Relaxed structures: amorphous Ge45Se38Te17

A learned potential made each cell by melting and quenching, and DFT then relaxed it at 0 K.

A cell of the glass, with its volume free (Ge45Se38Te17), relaxed in r2SCAN+rVV10:
100
Lattice="14.1382 0 0 0 14.1382 0 0 0 14.1382" pbc="T T T"
Ge 7.553 6.496 0.065
Te 12.992 13.155 0.06
Se 9.138 0.426 0.181
Ge 11.46 1.153 0.253
Ge 13.926 7.7 0.576
Ge 3.559 8.135 0.61
Se 9.369 8.426 0.566
Ge 2.84 14.087 0.586
Ge 1.295 4.515 0.69
Ge 3.702 5.496 0.764
Te 2.936 11.438 1.008
Se 12.744 9.586 1.296
Se 8.756 4.117 1.473
Ge 6.4 3.754 1.625
Ge 7.065 10.827 1.726
Se 12.262 2.554 1.951
Se 9.281 11.703 1.981
Te 2.321 1.936 2.185
Se 0.92 6.534 2.246
Se 6.011 1.566 2.443
Ge 11.102 8.019 2.433
Ge 13.927 0.828 2.665
Se 5.245 5.55 2.797
Se 7.227 8.911 3.123
Te 5.534 12.428 3.094
Ge 9.471 9.842 3.546
Se 9.438 0.272 3.667
Ge 8.608 5.381 3.654
Te 12.733 11.465 4.14
Se 2.405 4.38 4.5
Ge 1.357 11.598 4.49
Te 11.213 5.501 4.586
Ge 7.607 13.147 4.627
Ge 5.177 1.87 4.728
Ge 13.164 8.81 4.657
Se 1.481 9.064 4.838
Se 3.143 0.452 4.956
Ge 4.737 4.386 5.222
Te 13.821 1.684 5.281
Ge 9.582 1.916 5.347
Se 7.985 3.682 5.473
Ge 11.697 3.114 5.634
Se 7.785 7.275 5.937
Te 9.006 11.188 5.913
Ge 11.317 12.775 6.075
Se 6.548 0.454 6.238
Te 5.05 10.845 6.187
Ge 1.415 3.487 6.522
Se 13.851 5.405 6.681
Ge 3.649 13.096 6.779
Ge 9.549 5.801 6.942
Te 3.973 7.253 7
Se 1.358 12.279 6.965
Ge 12.698 9.021 7.201
Ge 2.39 9.741 7.289
Se 9.764 0.788 7.53
Ge 4.448 3.598 7.924
Ge 6.433 7.123 7.863
Ge 11.422 2.527 8.045
Se 11.012 7.684 8.303
Te 12.23 11.415 8.295
Ge 0.663 6.212 8.647
Ge 8.101 2.621 8.813
Ge 3.009 5.47 8.821
Se 0.417 8.609 8.762
Ge 5.632 10.534 8.755
Se 13.284 1.329 8.981
Ge 4.299 13.623 9.159
Te 6.441 4.96 9.312
Se 7.147 8.808 9.401
Ge 10.158 9.828 9.408
Se 6.469 12.638 9.524
Se 10.21 3.819 9.577
Te 3.97 1.908 10.021
Ge 0.903 2.948 10.053
Te 3.523 9.723 10.109
Te 13.544 5.377 10.764
Se 10.329 13.222 10.803
Ge 3.262 12.172 10.899
Se 7.377 1.759 11.132
Se 3.546 5.801 11.129
Ge 12.593 0.314 11.239
Se 0.944 12.536 11.237
Te 11.886 9.611 11.605
Te 8.856 6.239 11.78
Ge 9.328 0.934 12.012
Se 8.127 10.733 11.955
Se 11.309 2.354 12.25
Ge 1.497 5.859 12.445
Se 0.617 2.316 12.485
Ge 10.695 7.628 12.888
Ge 1.058 0.023 13.023
Se 1.456 8.31 13.017
Ge 10.279 11.601 12.971
Se 5.516 8.263 13.137
Ge 4.502 12.027 13.054
Se 4.916 0.198 13.535
Ge 6.386 10.462 13.491
Se 5.455 4.235 13.62
Se 12.287 6.133 13.935

A cell of the glass, with its volume free (Ge45Se38Te17), relaxed in r2SCAN+rVV10:
100
Lattice="14.167 0 0 0 14.167 0 0 0 14.167" pbc="T T T"
Ge 8.207 0.655 0.34
Ge 13.144 10.341 0.737
Se 13.697 4.483 0.765
Te 2.854 2.184 1.147
Ge 0.647 6.56 1.123
Se 2.96 9.537 1.149
Se 1.721 12.967 1.062
Ge 10.789 7.093 1.151
Se 6.266 1.693 1.287
Te 6.54 5.527 1.453
Se 5.513 12.243 1.658
Se 12.989 0.974 1.757
Se 11.379 11.58 2.034
Se 10.347 5.014 2.192
Se 2.638 6.27 2.319
Te 13.01 8.05 2.342
Se 9.162 8.517 2.252
Se 9.083 14.04 2.448
Ge 1.207 10.933 2.502
Ge 3.614 13.652 2.678
Ge 0.688 2.472 2.849
Ge 4.482 10.437 2.771
Ge 11.072 1.859 3.201
Ge 13.204 13.048 3.198
Ge 7.314 1.264 3.396
Ge 8.674 6.273 3.56
Se 5.528 8.559 3.693
Ge 10.526 9.994 3.925
Ge 1.947 4.678 4.1
Se 8.284 11.21 4.095
Se 3.045 11.667 4.268
Te 4.609 4.073 4.455
Se 8.415 3.032 4.578
Ge 1.553 8.851 4.711
Se 1.264 0.851 4.764
Se 11.545 14.073 4.924
Se 12.629 3.474 4.974
Te 5.827 0.081 5.126
Ge 7.336 9.185 5.233
Se 0.731 6.503 5.459
Ge 13.332 1.332 5.743
Te 10.477 6.703 5.684
Ge 6.889 4.66 5.879
Te 13.739 10.179 6.04
Ge 8.413 12.322 6.419
Ge 4.004 2.3 6.482
Se 3.232 9.023 6.623
Ge 10.783 4.097 6.726
Se 6.248 10.891 6.819
Ge 7.592 1.145 7.001
Ge 8.184 7.028 7.124
Se 10.338 10.973 7.243
Ge 13.084 7.633 7.262
Ge 2.437 6.707 7.379
Te 2.817 13.431 7.597
Te 2.05 3.62 7.905
Se 13.239 0.825 8.037
Te 6.093 3.203 8.069
Ge 1.432 10.092 8.127
Se 12.581 4.831 8.312
Ge 9.325 9.1 8.289
Ge 1.366 1.248 8.568
Se 5.558 7.608 9.021
Se 0.782 7.689 9.02
Ge 6.111 9.957 9.04
Se 6.774 13.661 9.022
Se 8.796 5.488 9.145
Se 11.397 8.367 9.385
Te 12.899 11.677 9.55
Te 10 0.708 9.615
Ge 4.462 13.3 9.612
Ge 11.049 5.974 9.693
Se 8.148 10.124 10.22
Se 4.331 10.955 10.237
Se 3.242 5.479 10.611
Ge 3.647 7.958 10.768
Ge 7.626 1.009 10.929
Ge 10.458 12.43 10.89
Ge 1.383 0.745 10.993
Ge 7.278 7.218 11.052
Ge 13.379 9.441 11.237
Ge 0.011 12.864 11.485
Ge 11.482 1.859 11.657
Te 3.834 0.476 11.803
Se 0.229 2.634 11.891
Se 6.509 4.838 11.914
Te 11.867 5.541 12.073
Se 1.249 10.981 12.192
Se 5.354 8.274 12.723
Te 7.819 13.028 12.703
Ge 2.736 5.528 12.887
Ge 10.179 7.446 12.911
Te 12.014 13.568 12.898
Se 11.555 9.765 13.013
Se 1.236 7.405 13.152
Ge 5.11 6.023 13.518
Te 9.669 2.615 13.61
Ge 1.442 3.588 13.73
Ge 8.366 5.213 13.684
Ge 3.364 11.649 13.828

A cell of the glass, with its volume free (Ge45Se38Te17), relaxed in r2SCAN+rVV10:
100
Lattice="14.1008 0 0 0 14.1008 0 0 0 14.1008" pbc="T T T"
Ge 7.443 10.606 0.253
Ge 7.061 8.108 0.363
Ge 4.285 3.445 0.488
Se 9.704 13.46 0.522
Ge 7.593 0.523 0.632
Te 4.821 11.648 0.66
Se 0.491 2.172 0.956
Te 11.603 5.828 1.048
Ge 13.25 11.816 0.982
Se 3.907 1.246 1.218
Te 8.341 2.932 1.303
Ge 1.336 7.651 1.44
Ge 10.324 8.051 1.589
Se 1.51 12.564 1.569
Se 3.743 8.274 1.941
Ge 10.881 1.555 2.125
Ge 8.704 11.919 2.24
Se 5.435 4.717 2.279
Se 8.157 7.526 2.399
Ge 0.492 0.365 2.566
Se 6.765 13.643 2.688
Se 0.487 9.436 2.781
Se 12.474 13.529 2.934
Te 1.344 5.494 3.053
Ge 3.846 6.164 3.238
Se 11.099 9.417 3.33
Ge 7.467 1.889 3.801
Se 12.328 3.203 3.839
Ge 13.034 7.909 3.865
Se 6.153 10.599 4.022
Ge 3.983 12.42 4.132
Se 9.634 0.725 4.2
Ge 11.268 5.446 4.2
Te 2.141 1.038 4.45
Te 8.839 4.53 5.291
Ge 4.396 7.12 5.528
Se 2.745 10.78 5.586
Ge 10.716 2.445 5.715
Ge 4.747 9.574 5.69
Ge 2.235 4.023 5.791
Ge 7.094 11.947 5.931
Te 13.296 11.828 5.978
Se 5.255 13.588 6.038
Se 4.602 3.134 6.288
Ge 12.634 8.426 6.441
Ge 0.439 1.066 6.499
Ge 12.121 0.1 6.556
Te 2.056 6.774 6.603
Te 10.049 9.135 6.607
Ge 9.502 12.999 6.675
Te 12.365 5.758 6.788
Se 6.118 6.575 7.114
Se 8.23 1.106 7.157
Se 0.867 3.127 7.738
Ge 9.736 5.699 7.656
Te 6.28 10.198 7.782
Se 1.969 13.786 7.909
Ge 5.36 4.514 8.01
Ge 4.299 12.409 8.139
Ge 0.161 12.216 8.342
Ge 13.675 8.831 8.764
Ge 3.043 2.023 8.867
Se 10.717 3.545 8.932
Ge 9.94 10.003 9.039
Se 8.937 12.195 8.969
Ge 2.924 7.28 9.144
Se 1.422 10.324 9.059
Ge 8.698 2.247 9.156
Te 12.601 0.06 9.286
Se 5.526 0.188 9.352
Se 3.508 4.783 9.539
Se 7.021 3.919 9.641
Se 0.529 6.901 9.834
Se 8.302 8.764 10.289
Te 12.129 10.217 10.415
Se 11.384 6.68 11.012
Ge 10.629 13.013 10.975
Se 2.825 12.29 11.235
Ge 4.32 0.045 11.37
Se 2.726 1.808 11.41
Ge 10.54 4.222 11.435
Te 9.063 1.139 11.471
Te 13.239 3.827 11.92
Te 7.384 11.685 11.94
Ge 4.565 5.397 12.06
Ge 9.591 7.901 12.054
Se 4.378 8.597 12.07
Se 5.866 3.467 12.839
Ge 3.318 10.562 12.809
Te 13.092 13.588 12.793
Ge 13.017 6.364 12.929
Ge 1.339 7.524 12.917
Se 8.04 6.434 12.966
Se 1.013 10.028 13.161
Ge 5.95 13.508 13.16
Se 2.574 4.697 13.488
Ge 1.901 0.407 13.699
Se 10.406 9.462 13.71
Ge 12.375 1.868 13.846
Ge 4.856 7.122 14.096

A cell of the glass, with its volume free (Ge45Se38Te17), relaxed in r2SCAN+rVV10:
100
Lattice="14.2398 0 0 0 14.2398 0 0 0 14.2398" pbc="T T T"
Te 2.672 9.157 0.47
Se 7.894 13.819 0.487
Ge 12.145 2.481 0.597
Te 8.84 9.633 0.606
Te 3.518 13.44 0.57
Se 3.038 5.65 0.726
Ge 3.281 3.302 1.004
Ge 5.564 6.053 1.325
Se 0.122 0.964 1.629
Te 5.6 2.702 2.047
Se 5.797 10.925 2.035
Ge 5.865 13.487 2.207
Te 12.715 9.724 2.384
Ge 1.396 2.78 2.547
Ge 3.289 11.352 2.532
Te 10.635 13.126 2.487
Se 9.371 2.298 2.639
Te 12.146 5.473 2.805
Te 8.405 6.312 2.787
Ge 0.871 13.204 2.934
Ge 9.905 10.459 2.984
Ge 12.896 12.158 3.483
Ge 9.909 4.36 3.636
Ge 13.899 3.949 4.017
Se 5.409 8.074 4.043
Ge 6.973 10.088 4.074
Se 1.874 8.084 4.211
Se 2.614 1.896 4.399
Ge 10.015 0.852 4.644
Te 3.951 13.05 4.627
Ge 6.885 6.321 4.926
Ge 0.713 0.456 4.983
Se 12.955 1.95 5.027
Se 5.256 4.588 4.976
Ge 12.59 9.15 4.952
Se 7.39 0.725 5.408
Se 10.46 8.251 5.606
Se 9.217 12.028 5.659
Ge 0.173 7.714 5.816
Ge 3.682 7.861 5.787
Ge 5.514 11.333 5.755
Se 12.888 11.34 5.798
Te 9.684 3.84 6.153
Te 14.204 5.189 6.345
Ge 7.219 12.901 6.732
Ge 4.03 5.534 6.882
Ge 9.514 10.028 6.889
Ge 2.549 3.244 6.998
Ge 7.011 2.629 7.098
Se 1.149 13.862 7.174
Se 4.432 1.465 7.283
Ge 7.706 6.795 7.271
Te 3.684 10.06 7.252
Se 7.422 9.187 7.65
Se 10.741 0.529 7.967
Ge 12.185 2.589 7.98
Ge 10.058 5.946 7.98
Se 0.387 8.677 7.982
Se 5.764 6.072 8.504
Ge 14.224 1.102 8.66
Se 10.829 10.766 8.725
Ge 8.521 1.21 8.814
Ge 2.457 7.63 8.798
Se 7.486 13.243 9.054
Se 1.726 2.759 9.546
Ge 11.561 8.368 9.53
Ge 3.761 1.439 9.56
Se 8.682 4.692 9.644
Se 13.764 13.62 10.313
Se 5.521 2.739 10.438
Ge 8.875 10.391 10.389
Se 12.214 2.741 10.591
Se 13.36 5.915 10.587
Te 3.24 13.355 10.618
Ge 11.361 0.274 10.856
Se 13.116 9.855 10.88
Ge 10.027 3.483 11.13
Se 2.308 8.251 11.172
Se 8.739 1.482 11.318
Se 9.86 8.213 11.422
Ge 0.008 7.909 11.607
Te 6.206 11.453 12.016
Se 10.156 11.937 12.024
Ge 4.994 13.687 12.559
Ge 5.43 1.921 12.673
Ge 4.213 5.845 12.655
Ge 0.073 0.149 12.795
Ge 12.939 5.308 12.887
Se 3.108 2.476 13.036
Ge 11.277 9.709 12.952
Ge 2.437 11.259 13.082
Se 11.868 0.41 13.43
Te 10.424 4.692 13.438
Se 6.643 5.247 13.403
Ge 8.253 11.83 13.568
Se 14.186 3.508 13.663
Te 5.138 8.23 13.808
Se 13.665 7.374 13.867
Te 14.198 11.81 13.854
Ge 7.235 2.867 14.144

A cell of the glass, with its volume free (Ge45Se38Te17), relaxed in r2SCAN+rVV10:
100
Lattice="14.1372 0 0 0 14.1372 0 0 0 14.1372" pbc="T T T"
Te 1.825 10.519 0.069
Ge 9.413 2.082 0.22
Te 8.056 6.179 0.495
Ge 2.96 7.706 0.472
Se 12.074 8.609 0.488
Se 8.443 13.913 0.573
Ge 1.961 2.189 0.732
Te 12.128 12.427 0.824
Se 0.502 0.276 1.103
Te 8.584 10.33 1.06
Te 3.999 5.011 1.196
Te 4.628 12.232 1.201
Se 5.069 8.654 2.013
Ge 6.558 0.761 2.057
Se 7.768 3.158 2.129
Ge 6.019 6.473 2.069
Se 1.156 7.32 2.142
Ge 12.569 10.289 2.287
Ge 0.878 9.648 2.399
Ge 9.995 13.182 2.526
Te 11.303 1.495 2.793
Te 0.925 3.473 3.021
Ge 8.822 8.563 3.244
Ge 1.352 13.671 3.172
Ge 3.24 12.142 3.266
Ge 3.213 4.666 3.672
Ge 9.06 2.18 3.878
Ge 11.008 9.645 4.17
Se 2.351 10.155 4.228
Se 7.788 0.209 4.337
Ge 2.373 1.492 4.335
Se 4.446 2.673 4.263
Se 6.455 6.141 4.34
Se 7.282 10.264 4.297
Ge 5.291 8.426 4.61
Se 13.8 12.828 4.694
Ge 13.308 1.61 4.987
Se 12.853 8.277 4.978
Se 4.415 13.305 5.008
Te 13.04 4.472 5.254
Se 2.65 6.254 5.302
Se 10.672 11.426 5.722
Se 9.007 3.481 5.859
Ge 8.457 10.616 6.435
Se 1.488 1.521 6.534
Ge 7.118 1.945 6.577
Se 11.769 0.969 6.828
Ge 1.182 4.779 6.761
Se 8.792 8.268 6.858
Ge 3.14 12.574 6.918
Ge 0.669 13.262 6.934
Ge 12.738 8.67 7.338
Se 4.059 10.363 7.258
Ge 11.476 3.355 7.461
Ge 4.542 4.166 7.47
Se 8.537 0.061 7.627
Ge 6.765 12.295 7.628
Se 0.286 10.5 7.698
Se 4.556 6.61 8.284
Te 0.417 6.89 8.252
Se 4.268 14.05 8.477
Ge 10.421 8.714 8.616
Se 6.72 3.675 8.662
Ge 13.262 0.176 8.811
Se 10.559 6.196 8.888
Se 11.749 12.444 9.257
Te 2.845 3.166 9.498
Se 9.805 2.841 9.566
Se 13.301 3.657 9.63
Ge 6.624 6.034 9.613
Ge 4.297 10.207 9.64
Ge 8.88 0.598 9.952
Ge 0.747 10.604 10.037
Se 7.359 11.654 10.032
Ge 2.988 5.877 10.228
Ge 6.568 9.216 10.175
Ge 12.761 6.057 10.277
Ge 3.809 12.563 10.279
Se 2.446 9.081 10.67
Se 1.457 12.801 10.771
Ge 6.766 1.58 10.923
Ge 9.141 5.843 10.97
Ge 11.611 2.841 11.146
Ge 10.467 13.105 11.221
Se 12.961 9.978 11.294
Ge 4.613 2.799 11.414
Te 9.492 8.464 11.602
Te 5.2 5.31 11.953
Te 5.721 13.281 11.997
Se 11.801 0.798 12.306
Se 5.694 9.136 12.514
Se 0.782 6.757 12.602
Se 7.718 2.869 12.676
Te 0.838 3.242 12.778
Te 11.178 4.842 12.776
Ge 14.05 8.933 13.178
Ge 10.713 10.573 13.448
Ge 7.752 8.489 13.507
Te 4.328 1.293 13.648
Ge 13.701 5.217 14.134

A cell of the glass, with its volume free (Ge45Se38Te17), relaxed in r2SCAN+rVV10:
100
Lattice="14.237 0 0 0 14.237 0 0 0 14.237" pbc="T T T"
Se 10.835 10.141 0.385
Se 6.01 1.424 0.48
Te 8.988 13.597 0.517
Ge 9.211 6.352 0.652
Te 13.345 13.251 0.657
Ge 3.736 0.835 1.066
Ge 11.036 2.597 1.136
Te 11.733 5.247 1.255
Ge 2.059 6.614 1.574
Ge 5.617 4.148 1.7
Se 2.957 2.891 1.956
Se 8.231 4.472 2.282
Te 13.42 2.181 2.478
Se 2.147 8.981 2.589
Se 3.313 13.3 2.584
Se 4.39 6.168 2.677
Se 9.277 7.954 2.679
Se 5.892 9.635 3.147
Se 11.682 12.777 3.598
Se 0.824 5.618 3.731
Se 12.698 8.616 3.879
Ge 8.906 6.055 3.97
Ge 12.102 0.882 4.226
Ge 3.905 8.975 4.309
Ge 3.524 2.679 4.428
Te 6.128 2.727 4.379
Ge 3.053 5.195 4.508
Ge 13.679 11.345 4.504
Se 9.85 1.526 4.589
Se 6.901 13.184 4.619
Ge 3.103 0.212 4.669
Ge 0.792 8.044 4.698
Se 9.362 10.262 4.66
Ge 7.059 10.808 4.862
Te 11.106 5.047 4.988
Se 2.848 10.815 5.43
Se 7.157 6.577 5.476
Ge 10.478 12.145 5.671
Ge 11.934 7.375 5.824
Te 0.98 13.548 5.978
Ge 5.02 13.565 6.025
Te 3.644 7.039 6.296
Ge 13.297 1.08 6.373
Ge 6.514 4.473 6.424
Ge 9.615 0.171 6.587
Se 14.105 3.309 6.629
Se 12.5 11.247 6.685
Se 6.343 10.008 6.957
Ge 4.456 11.44 7.142
Se 13.825 6.97 7.233
Se 3.561 2.489 7.434
Se 8.573 3.715 7.369
Se 10.431 8.102 7.506
Ge 5.458 1 7.759
Ge 7.896 1.524 7.946
Ge 4.481 4.725 8.03
Ge 0.788 10.183 8.181
Te 11.646 0.519 8.297
Ge 13.882 3.564 9.031
Ge 12.129 7.185 9.076
Te 3.007 8.664 9.231
Se 11.531 4.187 9.338
Se 1.731 12.297 9.342
Ge 11.162 10.944 9.631
Ge 4.012 11.316 9.619
Se 4.833 0.043 9.905
Te 1.222 5.366 9.909
Se 7.619 11.819 9.885
Se 6.669 7.376 10.131
Se 13.422 9.795 10.104
Te 5.44 3.579 10.248
Te 8.718 1.336 10.389
Te 0.381 1.462 10.354
Se 9.934 9.008 10.921
Ge 6.916 13.83 11.027
Ge 2.222 3.348 11.445
Ge 0.367 11.628 11.381
Ge 6.668 5.445 11.499
Ge 11.408 4.132 11.749
Ge 8.103 10.409 11.733
Se 11.232 12.58 11.658
Ge 3.667 8.696 11.765
Ge 6.179 8.861 11.983
Ge 3.75 12.404 12.384
Te 8.918 4.412 12.579
Se 3.308 6.562 12.816
Se 11.569 1.965 12.862
Se 13.208 7.773 12.863
Te 2.076 10.311 13.124
Se 2.748 0.345 13.226
Ge 14.019 1.27 13.244
Ge 12.927 5.457 13.2
Ge 10.753 8.047 13.202
Ge 9.633 11.654 13.229
Ge 12.851 11.332 13.263
Ge 6.7 13.681 13.569
Ge 5.497 5.813 13.681
Te 0.777 4.022 13.769
Se 6.633 7.923 14.103
Se 5.429 11.776 14.095
